Computed properties of K3RbLi2Bi2 (Pm)

This crystal was modelled from Rb2AuBi (Cmcm; itself a constructed crystal) by replacing Au by Li, then replacing 75% of the Rb by K in an ordered pattern.

Method
HSE06: hybrid DFT, gave the structure
r2SCAN: meta-GGA DFT, relaxed for itself
MACE-MPA-0: machine-learned potential, relaxed for itself

Computing times, on virtual CPUs of a shared AMD EPYC server
Method | k-points | One run
HSE06 | 4×4×4 | 1.8 min on 2 CPUs
r2SCAN | 4×4×4 | 86 s on 1 CPU
HISS | 3×3×3 | 1.7 min on 1 CPU
MACE-MPA-0 | n/a | under 1 s on 1 CPU
One run is the wall time to compute the 8-atom cell from scratch, at fixed geometry with those k-points, plus any analysis of its bands, orbitals and charges, which differs between methods. Semilocal runs correct the energies, forces and stresses of HISS for a coarse k-mesh, and a single run's time leaves them out.

Spin-orbit coupling is left out of the properties listed below, though the crystal holds Bi.

Structure
{"space_group": "Pm (No. 6)", "abc_angstrom": [6.885, 6.437, 7.12], "angles": [90, 102.03, 90], "sites": [["K", "1b", 0.538, 0.5, 0.1931], ["Rb", "1a", 0.4593, 0, 0.8062], ["K", "1a", 0.8032, 0, 0.4715], ["K", "1b", 0.1956, 0.5, 0.5259], ["Li", "2c", 0.0011, 0.2502, 0.0007], ["Bi", "1b", 0.7541, 0.5, 0.7441], ["Bi", "1a", 0.2476, 0, 0.2578]]}

Stability
At 0 K, HSE06 finds no imaginary vibration at the zone centre.

Properties
Band gap (eV): HSE06 gives 0.80, r2SCAN gives 0.79
Formation energy (eV/atom): HSE06 gives −0.489, r2SCAN gives −0.551, MACE-MPA-0 gives −0.397
Volume per atom (Å³): HSE06 gives 38.57, r2SCAN gives 38.47, MACE-MPA-0 gives 38.47
Bulk modulus (GPa): MACE-MPA-0 gives 13
Harmonic-mean electron mass (m_e): r2SCAN gives 0.141
Harmonic-mean hole mass (m_e): r2SCAN gives 1.77

In HSE06 the gap is indirect. PBEsol in a DFT program disagrees on the band gap, giving 0.41 eV.